Relaxed point defects in La2Se3O9 (Pnma)

Each is one defect in a periodic cell, named by the atoms that it adds and removes. Nearby atoms may have rearranged, and its site needn't be the most stable one. Unless it was free, the lattice is the bulk crystal's, which may come from another functional.

Se in place of one O atom (La16O71Se25, charge +2), loosely relaxed in r2SCAN:
112
Lattice="-8.4763 0 7.1 -8.4763 0 -7.1 0 -14.3273 0" pbc="T T T"
Se -9.035 -10.704 -6.425
O -9.093 -6.535 -6.006
O -9.143 -0.641 -6.001
O -8.87 -12.062 -5.444
O -8.887 -9.37 -5.4
La -11.076 -13.449 -4.832
La -11.067 -8.025 -4.815
Se -8.92 -5.286 -4.804
Se -8.976 -1.908 -4.808
O -7.497 -5.942 -4.152
O -7.514 -1.308 -4.181
O -11.31 -10.748 -4.117
O -10.189 -5.705 -3.76
O -10.218 -1.454 -3.749
O -6.716 -13.09 -3.361
O -6.781 -8.488 -3.377
O -5.552 -3.605 -3.064
O -9.388 -13.329 -3.023
O -9.44 -8.182 -2.965
Se -12.298 -3.563 -2.911
Se -3.856 -3.615 -2.897
O -12.085 -13.728 -2.464
O -12.07 -7.731 -2.509
O -3.57 -7.686 -2.48
O -3.571 -13.905 -2.44
Se -8.019 -12.593 -2.351
Se -8.066 -8.92 -2.318
La -5.906 -6.228 -2.242
La -5.902 -0.962 -2.235
O -12.183 -4.915 -1.865
O -3.739 -2.262 -1.86
O -12.183 -2.217 -1.862
O -3.743 -4.953 -1.837
O -7.955 -4.933 -1.655
O -7.957 -2.232 -1.647
Se -3.788 -12.6 -1.323
Se -3.774 -8.943 -1.305
La -10.124 -6.193 -1.272
La -1.68 -6.204 -1.252
La -10.109 -0.951 -1.266
La -1.683 -0.988 -1.288
Se -12.295 -12.598 -1.179
Se -12.313 -8.838 -1.217
O -7.839 -13.732 -1.067
O -7.826 -7.75 -1.071
O -5.209 -8.337 -0.658
O -5.199 -13.22 -0.629
O -13.616 -7.979 -0.551
Se -8.066 -3.585 -0.605
O -1.318 -3.59 -0.485
O -13.592 -13.394 -0.431
O -9.761 -3.589 -0.434
O -10.951 -12.998 -0.206
O -2.508 -12.928 -0.228
O -2.525 -8.542 -0.204
O -10.986 -8.449 -0.22
Se -15.098 -10.665 -0.047
O -5.917 -5.845 0.232
O -14.368 -5.563 0.244
O -14.362 -1.574 0.226
O -5.937 -1.367 0.254
O -7.211 -10.724 0.53
O -11.675 -1.195 0.648
O -3.256 -1.088 0.624
Se -8.911 -10.755 0.694
O -3.232 -6.048 0.651
O -11.665 -5.94 0.665
O -9.068 -6.562 1.076
O -9.05 -0.625 1.077
La -15.411 -13.802 1.284
La -6.785 -13.37 1.284
La -6.786 -8.136 1.268
La -15.289 -7.715 1.301
Se -4.655 -5.379 1.282
Se -13.061 -5.223 1.296
Se -13.077 -1.855 1.316
Se -4.647 -1.785 1.29
O -14.552 -11.453 1.488
O -9.062 -9.389 1.721
O -9.006 -12.097 1.757
O -4.729 -12.097 1.898
O -4.726 -9.386 1.9
O -13.17 -9.24 1.965
La -10.955 -13.635 2.27
La -10.985 -7.88 2.25
Se -8.817 -5.342 2.284
Se -8.775 -1.858 2.273
O -13.357 -0.54 2.434
O -4.842 -6.594 2.499
O -13.33 -6.463 2.484
O -4.836 -0.556 2.499
O -12.14 -11.513 2.639
Se -13.522 -10.629 2.834
Se -4.54 -10.743 2.927
O -7.426 -6.048 2.908
O -7.438 -1.084 2.95
O -10.104 -1.544 3.308
O -10.089 -5.782 3.352
O -6.766 -12.933 3.822
O -6.788 -8.542 3.797
O -5.523 -3.565 4.02
O -9.459 -13.358 4.153
O -9.501 -8.379 4.235
Se -8.102 -12.601 4.821
La -5.884 -6.16 4.818
La -5.88 -0.951 4.832
Se -8.039 -8.9 4.885
O -7.961 -4.916 5.415
O -7.95 -2.224 5.449
O -7.846 -13.81 6.036
O -7.844 -7.612 6.022
Se -8.088 -3.582 6.477

Se in place of one O atom (La16O71Se25, charge +4), loosely relaxed in r2SCAN:
112
Lattice="-8.4763 0 7.1 -8.4763 0 -7.1 0 -14.3273 0" pbc="T T T"
O -9.136 -6.551 -6.023
O -9.134 -0.614 -6.024
O -8.883 -12.064 -5.606
O -8.886 -9.423 -5.607
La -11.088 -13.761 -4.869
La -11.087 -7.732 -4.868
Se -8.866 -5.291 -4.846
Se -8.864 -1.874 -4.848
O -10.978 -10.746 -4.677
O -7.402 -5.927 -4.299
O -7.402 -1.237 -4.298
O -10.066 -5.75 -3.713
O -10.066 -1.418 -3.715
O -7.012 -13.01 -3.349
O -7.015 -8.479 -3.35
O -5.615 -3.584 -3.078
O -9.698 -13.068 -2.861
O -9.702 -8.426 -2.859
Se -12.331 -3.584 -2.878
Se -3.924 -3.585 -2.949
O -3.623 -13.753 -2.456
O -3.627 -7.739 -2.456
O -12.217 -13.799 -2.379
O -12.217 -7.688 -2.375
La -5.943 -6.231 -2.284
La -5.941 -0.936 -2.282
Se -8.192 -12.528 -2.229
Se -8.194 -8.962 -2.229
O -3.786 -4.931 -1.894
O -3.786 -2.238 -1.894
O -12.229 -4.935 -1.835
O -12.229 -2.232 -1.836
O -7.965 -4.934 -1.702
O -7.964 -2.235 -1.702
Se -11.782 -12.419 -1.504
Se -11.789 -9.073 -1.505
La -1.75 -6.135 -1.286
La -1.75 -1.034 -1.283
Se -3.864 -12.576 -1.218
Se -3.865 -8.917 -1.218
La -10.134 -6.111 -1.181
La -10.132 -1.054 -1.186
O -7.981 -13.788 -1.077
Se -14.338 -10.744 -1.138
O -7.984 -7.704 -1.076
O -5.308 -13.247 -0.651
O -5.31 -8.249 -0.651
Se -8.023 -3.585 -0.655
O -13.377 -12.155 -0.582
O -13.386 -9.326 -0.584
O -1.317 -3.584 -0.451
O -9.728 -3.582 -0.436
O -10.936 -13.028 -0.207
O -10.942 -8.463 -0.207
O -2.615 -13.065 -0.141
O -2.616 -8.424 -0.141
O -14.212 -6.144 0.115
O -14.209 -1.017 0.116
O -5.971 -5.771 0.204
O -5.974 -1.397 0.205
O -7.241 -10.745 0.54
O -3.274 -5.862 0.67
O -3.275 -1.304 0.67
O -11.62 -1.177 0.748
Se -8.921 -10.744 0.806
O -11.624 -5.985 0.751
Se -1.265 -10.744 0.942
O -9.109 -6.618 1.11
O -9.106 -0.552 1.107
Se -13.129 -5.421 1.242
Se -13.123 -1.744 1.238
La -6.883 -13.439 1.263
La -6.885 -8.054 1.262
Se -4.756 -5.295 1.283
Se -4.756 -1.87 1.283
La -15.304 -13.498 1.364
La -15.305 -7.993 1.361
O -9.001 -12.105 1.846
O -4.665 -12.106 1.764
O -9.002 -9.384 1.846
O -4.664 -9.383 1.765
O -13.362 -12.114 2.043
O -13.365 -9.378 2.039
Se -8.923 -5.332 2.26
Se -8.918 -1.836 2.258
La -11.05 -13.43 2.365
La -11.054 -8.063 2.368
O -13.327 -6.581 2.507
O -4.881 -6.586 2.458
O -13.324 -0.586 2.506
O -4.882 -0.58 2.459
Se -4.318 -10.744 2.663
O -7.479 -5.957 2.891
O -7.479 -1.205 2.893
Se -13.138 -10.744 3.047
O -11.433 -10.741 3.049
O -10.176 -5.723 3.347
O -10.174 -1.448 3.345
O -6.787 -12.976 3.719
O -6.789 -8.511 3.718
O -5.555 -3.583 4.036
O -9.427 -13.422 4.288
O -9.431 -8.074 4.287
La -5.97 -6.167 4.742
La -5.968 -0.997 4.742
Se -8.06 -12.574 4.793
Se -8.06 -8.914 4.793
O -7.979 -4.943 5.461
O -7.977 -2.222 5.463
O -7.582 -13.629 6.072
O -7.588 -7.854 6.071
Se -8.098 -3.584 6.489

Se in place of one O atom (La16O71Se25, charge +6), loosely relaxed in r2SCAN:
112
Lattice="-8.4763 0 7.1 -8.4763 0 -7.1 0 -14.3273 0" pbc="T T T"
O -9.145 -6.512 -6.023
O -9.147 -0.655 -6.019
La -6.924 -13.582 -5.741
La -6.924 -7.917 -5.737
O -8.979 -12.072 -5.559
O -8.982 -9.423 -5.547
Se -8.887 -5.29 -4.8
Se -8.89 -1.877 -4.796
O -11.073 -10.752 -4.504
O -7.407 -5.911 -4.282
O -7.409 -1.253 -4.281
O -10.033 -5.866 -3.664
O -10.038 -1.303 -3.662
O -7.069 -12.985 -3.339
O -7.055 -8.504 -3.335
O -5.605 -3.574 -3.081
Se -3.91 -3.574 -2.964
Se -12.389 -3.591 -2.885
O -9.701 -12.85 -2.73
O -9.686 -8.651 -2.732
O -12.039 -13.697 -2.494
O -3.674 -13.731 -2.505
O -12.029 -7.816 -2.504
O -3.667 -7.745 -2.505
La -5.912 -6.188 -2.275
La -5.913 -0.966 -2.275
Se -8.036 -12.477 -2.08
Se -8.021 -9.012 -2.075
O -3.777 -4.915 -1.9
O -3.773 -2.234 -1.9
O -12.259 -4.944 -1.836
O -12.255 -2.243 -1.83
Se -11.266 -12.426 -1.7
Se -11.244 -9.071 -1.697
O -7.946 -4.912 -1.677
O -7.949 -2.244 -1.673
Se -3.9 -12.562 -1.26
Se -3.897 -8.92 -1.266
La -1.752 -6.093 -1.29
La -1.74 -1.064 -1.292
Se -14.323 -10.725 -1.193
O -7.967 -13.813 -1.051
O -7.96 -7.67 -1.051
La -10.13 -5.997 -1.13
La -10.134 -1.168 -1.126
O -13.471 -12.071 -0.806
O -13.433 -9.414 -0.777
O -5.353 -13.214 -0.682
O -5.348 -8.269 -0.684
Se -7.952 -3.579 -0.613
O -1.261 -3.589 -0.441
O -10.772 -13.072 -0.26
O -10.751 -8.405 -0.264
O -9.663 -3.582 -0.332
O -2.656 -13.087 -0.19
O -2.652 -8.402 -0.194
O -14.249 -6.145 0.12
O -14.246 -1.031 0.122
O -5.983 -5.783 0.227
O -5.981 -1.38 0.224
O -7.28 -10.722 0.586
O -11.663 -6.028 0.738
O -3.288 -5.816 0.692
O -3.285 -1.347 0.687
O -11.661 -1.134 0.743
Se -8.958 -10.738 0.893
Se -1.37 -10.746 1.035
O -9.1 -6.566 1.126
O -9.102 -0.588 1.124
Se -13.152 -5.423 1.236
Se -13.148 -1.74 1.245
La -6.883 -13.433 1.321
La -6.881 -8.064 1.322
Se -4.783 -5.289 1.31
Se -4.779 -1.879 1.302
O -13.47 -12.105 1.834
O -4.688 -12.105 1.774
O -4.681 -9.391 1.767
O -9.009 -12.11 1.911
O -13.454 -9.372 1.852
O -9.022 -9.377 1.928
La -2.659 -7.712 2.15
La -2.666 -13.784 2.152
La -11.07 -13.466 2.342
La -11.069 -8.007 2.342
Se -8.863 -5.329 2.319
Se -8.876 -1.827 2.316
O -13.357 -6.562 2.513
O -4.891 -6.6 2.474
O -13.358 -0.59 2.513
O -4.891 -0.576 2.473
Se -4.408 -10.746 2.701
Se -13.199 -10.746 2.848
O -11.501 -10.758 2.887
O -7.481 -6.092 2.956
O -7.487 -1.079 2.954
O -10.182 -5.663 3.341
O -10.185 -1.479 3.345
O -6.803 -12.845 3.777
O -6.803 -8.669 3.778
O -5.603 -3.59 4.041
O -9.444 -13.479 4.255
O -9.424 -7.968 4.256
Se -8.151 -12.554 4.803
Se -8.17 -8.955 4.787
La -5.963 -6.249 4.773
La -5.96 -0.939 4.772
O -7.949 -4.963 5.443
O -7.948 -2.225 5.437
O -7.645 -13.592 6.094
O -7.626 -7.977 6.107
Se -8.043 -3.592 6.464

Se in place of one O atom (La16O71Se25, charge -2), loosely relaxed in r2SCAN:
112
Lattice="-8.4763 0 7.1 -8.4763 0 -7.1 0 -14.3273 0" pbc="T T T"
O -9.094 -6.573 -6.061
O -9.091 -0.591 -6.06
O -8.955 -12.118 -5.532
O -8.959 -9.372 -5.534
La -10.981 -13.288 -4.818
La -10.986 -8.202 -4.821
Se -8.906 -5.395 -4.817
Se -8.896 -1.764 -4.813
O -7.508 -1.066 -4.151
O -7.516 -6.082 -4.149
O -10.194 -5.844 -3.786
O -10.185 -1.317 -3.782
O -11.544 -10.74 -3.736
O -6.761 -12.908 -3.303
O -6.768 -8.574 -3.305
O -5.591 -3.584 -3.036
O -9.439 -13.159 -2.906
O -9.446 -8.324 -2.908
Se -12.328 -3.583 -2.908
Se -3.888 -3.583 -2.895
O -3.651 -13.773 -2.501
O -12.055 -13.706 -2.513
O -12.061 -7.782 -2.514
O -3.659 -7.717 -2.502
La -5.942 -6.246 -2.283
La -5.935 -0.911 -2.281
Se -8.03 -12.512 -2.238
Se -8.036 -8.973 -2.242
O -12.215 -4.939 -1.868
O -3.758 -4.94 -1.859
O -12.218 -2.225 -1.87
O -3.758 -2.225 -1.861
O -8.031 -4.94 -1.69
O -8.015 -2.222 -1.7
Se -3.837 -12.553 -1.293
Se -3.85 -8.936 -1.295
La -10.189 -6.3 -1.29
La -1.662 -6.268 -1.304
La -10.183 -0.873 -1.287
La -1.659 -0.904 -1.302
Se -12.349 -12.567 -1.221
Se -12.36 -8.926 -1.225
O -7.844 -7.729 -1.052
O -7.837 -13.759 -1.05
Se -8.138 -3.576 -0.656
O -5.23 -13.22 -0.61
O -5.24 -8.264 -0.61
O -13.548 -13.562 -0.542
O -13.553 -7.926 -0.542
O -9.828 -3.561 -0.474
O -1.34 -3.579 -0.483
Se -14.948 -10.744 -0.379
O -2.539 -12.995 -0.279
O -2.548 -8.503 -0.281
O -10.983 -12.919 -0.229
O -10.993 -8.582 -0.231
O -5.932 -5.77 0.228
O -14.432 -5.658 0.249
O -5.927 -1.388 0.23
O -14.432 -1.502 0.251
O -7.121 -10.744 0.523
O -3.253 -6.098 0.622
O -11.711 -6.04 0.637
O -11.71 -1.126 0.637
O -3.248 -1.07 0.625
Se -8.821 -10.747 0.671
Se -1.17 -10.747 0.651
O -9.108 -6.6 1.064
O -9.103 -0.569 1.064
La -15.314 -13.319 1.209
La -15.316 -8.168 1.21
La -6.774 -13.43 1.321
La -6.781 -8.06 1.321
Se -4.632 -5.388 1.279
Se -13.12 -5.347 1.292
Se -13.119 -1.818 1.292
Se -4.629 -1.776 1.282
O -8.947 -12.104 1.708
O -8.95 -9.39 1.706
O -13.136 -12.125 1.935
O -4.712 -12.095 1.895
O -13.14 -9.367 1.938
O -4.718 -9.394 1.893
Se -8.884 -5.352 2.245
Se -8.878 -1.817 2.246
La -11.023 -13.447 2.271
La -11.025 -8.051 2.272
O -13.35 -6.568 2.491
O -4.886 -6.59 2.494
O -13.343 -0.598 2.494
O -4.88 -0.573 2.497
Se -13.022 -10.747 2.944
O -7.497 -6.043 2.922
O -7.492 -1.122 2.921
Se -4.724 -10.745 2.965
O -11.327 -10.742 3.123
O -10.181 -5.685 3.302
O -10.176 -1.484 3.301
O -6.791 -12.947 3.798
O -6.795 -8.544 3.798
O -5.544 -3.586 4.006
O -9.468 -13.355 4.147
O -9.471 -8.14 4.148
Se -8.104 -12.509 4.828
Se -8.106 -8.984 4.829
La -5.926 -6.249 4.851
La -5.925 -0.916 4.852
O -7.981 -4.932 5.43
O -7.978 -2.236 5.43
O -7.869 -13.761 6.013
O -7.874 -7.731 6.014
Se -8.12 -3.583 6.48

Se in place of one O atom (La16O71Se25, charge -4), loosely relaxed in r2SCAN:
112
Lattice="-8.4763 0 7.1 -8.4763 0 -7.1 0 -14.3273 0" pbc="T T T"
O -9.101 -6.571 -6.057
O -9.097 -0.594 -6.061
O -8.933 -12.113 -5.537
O -8.94 -9.381 -5.531
La -10.957 -13.29 -4.854
La -10.961 -8.196 -4.85
Se -8.861 -5.43 -4.796
Se -8.869 -1.74 -4.801
O -7.539 -6.213 -4.099
O -7.536 -0.977 -4.106
O -11.508 -10.74 -3.787
O -10.195 -5.808 -3.79
O -10.196 -1.344 -3.792
O -6.796 -12.874 -3.249
O -6.801 -8.647 -3.237
O -9.458 -13.184 -2.915
O -9.461 -8.295 -2.913
Se -12.348 -3.581 -2.835
Se -3.946 -3.586 -2.796
O -5.659 -3.586 -2.739
O -12.046 -13.709 -2.594
O -12.052 -7.775 -2.59
O -3.631 -13.872 -2.433
O -3.631 -7.622 -2.429
La -5.912 -6.251 -2.281
La -5.913 -0.921 -2.286
Se -8.073 -12.503 -2.215
Se -8.087 -8.991 -2.205
O -12.265 -4.937 -1.787
O -3.71 -4.922 -1.759
O -12.256 -2.225 -1.787
O -3.709 -2.246 -1.765
O -8.05 -4.944 -1.7
O -8.058 -2.222 -1.696
Se -12.319 -12.549 -1.308
Se -3.828 -12.545 -1.349
Se -12.32 -8.937 -1.305
Se -3.837 -8.945 -1.342
La -10.184 -6.316 -1.283
La -1.662 -6.297 -1.299
La -1.661 -0.869 -1.303
La -10.183 -0.838 -1.288
O -7.875 -13.753 -1.025
O -7.879 -7.737 -1.022
O -13.538 -13.525 -0.65
Se -8.157 -3.585 -0.664
O -5.257 -13.119 -0.647
O -5.258 -8.353 -0.639
O -13.54 -7.965 -0.642
Se -14.834 -10.747 -0.453
O -9.846 -3.592 -0.454
O -1.284 -3.582 -0.401
O -2.556 -12.964 -0.27
O -10.95 -12.909 -0.331
O -10.951 -8.573 -0.327
O -2.559 -8.535 -0.267
O -5.922 -5.814 0.232
O -5.917 -1.338 0.225
O -14.457 -5.808 0.343
O -14.451 -1.359 0.334
O -7.145 -10.74 0.459
Se -1.15 -10.746 0.645
O -3.255 -6.15 0.642
O -3.248 -1.023 0.642
Se -8.846 -10.743 0.666
O -11.741 -6.178 0.655
O -11.737 -0.978 0.653
O -9.079 -6.554 1.043
O -9.077 -0.6 1.039
La -15.224 -13.262 1.24
La -15.221 -8.237 1.25
Se -13.069 -5.255 1.187
Se -13.062 -1.909 1.179
La -6.781 -13.405 1.296
La -6.787 -8.078 1.302
Se -4.625 -5.404 1.277
Se -4.625 -1.756 1.274
O -8.912 -12.099 1.704
O -8.913 -9.389 1.708
O -4.713 -12.092 1.888
O -4.717 -9.391 1.89
O -11.533 -10.745 2.085
La -11.076 -13.332 2.242
O -13.203 -12.731 2.197
O -13.202 -8.763 2.208
La -11.078 -8.157 2.244
Se -8.869 -5.353 2.264
Se -8.868 -1.805 2.256
O -4.885 -6.57 2.516
O -4.882 -0.586 2.509
Se -13.241 -10.753 2.663
O -13.243 -5.991 2.705
O -13.243 -1.182 2.7
O -7.477 -6.062 2.922
O -7.473 -1.104 2.914
Se -4.698 -10.743 2.955
O -10.135 -5.708 3.335
O -10.131 -1.446 3.329
O -6.818 -12.925 3.76
O -6.818 -8.563 3.765
O -5.552 -3.574 4.021
O -9.52 -13.22 4.208
O -9.519 -8.264 4.21
Se -8.093 -12.466 4.84
Se -8.094 -9.022 4.844
La -5.945 -6.301 4.859
La -5.941 -0.865 4.853
O -7.969 -4.931 5.433
O -7.969 -2.234 5.431
O -7.849 -13.754 5.985
O -7.851 -7.737 5.992
Se -8.077 -3.582 6.487

Se in place of one O atom (La16O71Se25, charge +3, atomic moments summing to 0.7 μB), loosely relaxed in r2SCAN:
112
Lattice="-8.4763 0 7.1 -8.4763 0 -7.1 0 -14.3273 0" pbc="T T T"
O -9.119 -6.63 -6.043
O -9.12 -0.537 -6.044
O -8.909 -12.077 -5.57
O -8.908 -9.416 -5.571
La -11.103 -13.474 -4.864
La -11.104 -8.018 -4.866
Se -8.933 -5.372 -4.858
Se -8.933 -1.794 -4.858
O -7.413 -5.896 -4.328
O -7.414 -1.266 -4.327
O -11.517 -10.745 -4.065
O -10.082 -5.912 -3.718
O -10.082 -1.253 -3.719
O -7.048 -13.038 -3.352
O -7.049 -8.451 -3.354
O -5.591 -3.582 -3.065
Se -12.325 -3.581 -2.897
Se -3.896 -3.582 -2.921
O -9.715 -12.965 -2.787
O -9.717 -8.526 -2.788
O -3.602 -13.755 -2.49
O -3.603 -7.737 -2.49
O -12.221 -13.734 -2.391
O -12.222 -7.754 -2.39
La -5.947 -6.211 -2.296
La -5.946 -0.953 -2.294
Se -8.167 -12.515 -2.192
Se -8.168 -8.975 -2.194
O -12.236 -4.934 -1.854
O -3.771 -4.933 -1.872
O -12.237 -2.229 -1.852
O -3.772 -2.232 -1.871
O -7.974 -4.932 -1.704
O -7.974 -2.232 -1.704
Se -11.761 -12.394 -1.466
Se -11.766 -9.097 -1.466
Se -3.874 -12.567 -1.266
Se -3.874 -8.926 -1.267
La -1.737 -6.178 -1.274
La -1.737 -0.987 -1.277
La -10.15 -6.129 -1.198
La -10.152 -1.033 -1.201
O -7.987 -13.802 -1.066
O -7.989 -7.69 -1.067
Se -14.368 -10.747 -0.958
O -5.31 -13.27 -0.716
O -5.311 -8.225 -0.718
Se -8.049 -3.583 -0.658
O -13.357 -12.155 -0.504
O -13.361 -9.336 -0.505
O -9.753 -3.581 -0.467
O -1.336 -3.581 -0.478
O -10.944 -13.074 -0.178
O -2.601 -13.015 -0.206
O -2.602 -8.477 -0.206
O -10.946 -8.418 -0.178
O -14.197 -6.169 0.093
O -14.198 -0.992 0.094
O -5.921 -5.753 0.203
O -5.921 -1.414 0.205
O -7.218 -10.749 0.548
Se -0.961 -10.746 0.607
O -3.232 -5.98 0.663
O -3.232 -1.185 0.663
Se -8.897 -10.748 0.812
O -11.621 -5.928 0.757
O -11.62 -1.238 0.757
O -9.11 -6.59 1.099
O -9.109 -0.578 1.098
La -6.836 -13.469 1.236
La -6.839 -8.023 1.232
Se -13.147 -5.411 1.226
Se -13.147 -1.753 1.225
Se -4.671 -5.338 1.281
Se -4.67 -1.829 1.282
La -15.307 -13.494 1.363
La -15.304 -7.994 1.361
O -4.722 -12.123 1.67
O -4.724 -9.369 1.669
O -8.975 -12.111 1.846
O -8.974 -9.384 1.845
O -13.357 -12.126 2.105
O -13.359 -9.372 2.106
Se -8.928 -5.32 2.262
Se -8.925 -1.844 2.263
La -11.034 -13.438 2.358
La -11.034 -8.058 2.359
O -13.327 -6.563 2.502
O -4.865 -6.599 2.465
O -13.329 -0.603 2.503
O -4.863 -0.567 2.465
Se -4.718 -10.746 2.688
O -7.475 -5.922 2.885
O -7.472 -1.242 2.886
Se -13.109 -10.749 3.089
O -11.401 -10.745 3.058
O -10.17 -5.732 3.356
O -10.17 -1.433 3.355
O -6.762 -13.018 3.674
O -6.763 -8.472 3.674
O -5.543 -3.581 3.996
O -9.399 -13.409 4.279
O -9.399 -8.082 4.278
Se -8.022 -12.551 4.731
Se -8.021 -8.939 4.732
La -5.959 -6.186 4.718
La -5.957 -0.976 4.719
O -7.966 -4.949 5.483
O -7.966 -2.215 5.484
O -7.541 -13.54 6.062
O -7.543 -7.948 6.062
Se -8.115 -3.582 6.502

Se in place of one O atom (La16O71Se25, charge +1, atomic moments summing to 0.7 μB), loosely relaxed in r2SCAN:
112
Lattice="-8.4763 0 7.1 -8.4763 0 -7.1 0 -14.3273 0" pbc="T T T"
Se -9.006 -10.725 -6.44
O -9.088 -6.56 -6.025
O -9.134 -0.614 -6.001
O -8.875 -12.075 -5.417
O -8.878 -9.377 -5.418
La -11.062 -13.437 -4.825
La -11.047 -8.041 -4.835
Se -8.9 -5.317 -4.826
Se -8.943 -1.868 -4.808
O -7.499 -5.993 -4.154
O -7.499 -1.243 -4.176
O -11.322 -10.748 -4.102
O -10.191 -5.712 -3.789
O -10.199 -1.434 -3.749
O -6.757 -13.057 -3.315
O -6.764 -8.495 -3.339
O -9.425 -13.285 -2.973
O -9.432 -8.188 -2.976
O -5.581 -3.597 -3.048
Se -12.321 -3.581 -2.924
Se -3.883 -3.595 -2.901
O -3.611 -13.821 -2.458
O -12.078 -13.716 -2.501
O -12.078 -7.762 -2.521
O -3.596 -7.671 -2.476
Se -8.047 -12.567 -2.303
Se -8.062 -8.92 -2.306
La -5.916 -6.218 -2.237
La -5.925 -0.933 -2.23
O -12.201 -4.932 -1.878
O -12.209 -2.229 -1.881
O -3.76 -2.231 -1.874
O -3.749 -4.928 -1.835
O -7.978 -4.919 -1.669
O -7.988 -2.212 -1.649
Se -3.817 -12.565 -1.287
Se -3.807 -8.928 -1.305
La -10.133 -6.208 -1.29
La -1.683 -6.209 -1.284
La -1.698 -0.971 -1.292
La -10.154 -0.932 -1.264
Se -12.366 -12.614 -1.208
Se -12.297 -8.874 -1.224
O -7.844 -7.737 -1.064
O -7.864 -13.726 -1.033
O -5.214 -13.229 -0.6
O -5.202 -8.271 -0.619
Se -8.097 -3.573 -0.615
O -13.638 -13.515 -0.542
O -13.598 -8.029 -0.542
O -1.332 -3.596 -0.476
O -9.793 -3.578 -0.45
O -11.026 -12.968 -0.208
O -2.519 -12.94 -0.229
O -2.513 -8.572 -0.24
O -10.958 -8.467 -0.247
Se -15.19 -10.702 -0.142
O -14.401 -5.628 0.241
O -5.94 -5.788 0.25
O -14.405 -1.574 0.258
O -5.949 -1.386 0.252
O -7.207 -10.667 0.51
O -3.256 -6.102 0.622
O -11.703 -5.988 0.627
O -11.71 -1.189 0.643
O -3.262 -1.106 0.629
Se -8.902 -10.732 0.711
O -9.087 -6.552 1.06
O -9.107 -0.584 1.082
La -15.362 -13.672 1.286
La -6.799 -13.402 1.303
La -6.8 -8.12 1.28
La -15.255 -7.84 1.314
Se -4.642 -5.382 1.281
Se -13.085 -5.252 1.267
Se -13.105 -1.838 1.334
Se -4.658 -1.798 1.291
O -13.783 -11.782 1.606
O -8.958 -12.101 1.743
O -9.047 -9.387 1.763
O -4.733 -12.098 1.894
O -4.721 -9.387 1.888
O -13.119 -9.249 1.99
La -11.024 -7.911 2.244
La -11.016 -13.52 2.268
Se -8.826 -5.343 2.275
Se -8.858 -1.836 2.261
O -13.36 -0.512 2.446
O -4.852 -6.591 2.499
O -13.331 -6.458 2.491
O -4.859 -0.575 2.501
O -11.628 -11.18 2.907
Se -13.254 -10.716 2.857
Se -4.551 -10.741 2.922
O -7.478 -6.109 2.943
O -7.479 -1.123 2.931
O -10.148 -5.689 3.307
O -10.171 -1.522 3.308
O -6.77 -12.969 3.823
O -6.779 -8.581 3.803
O -5.545 -3.591 4.012
O -9.449 -13.433 4.111
O -9.475 -8.16 4.161
Se -8.127 -12.623 4.795
Se -8.102 -8.894 4.825
La -5.904 -6.208 4.826
La -5.919 -0.975 4.832
O -7.971 -4.926 5.42
O -7.978 -2.233 5.447
O -7.889 -13.803 6.039
O -7.844 -7.679 6.029
Se -8.105 -3.59 6.481
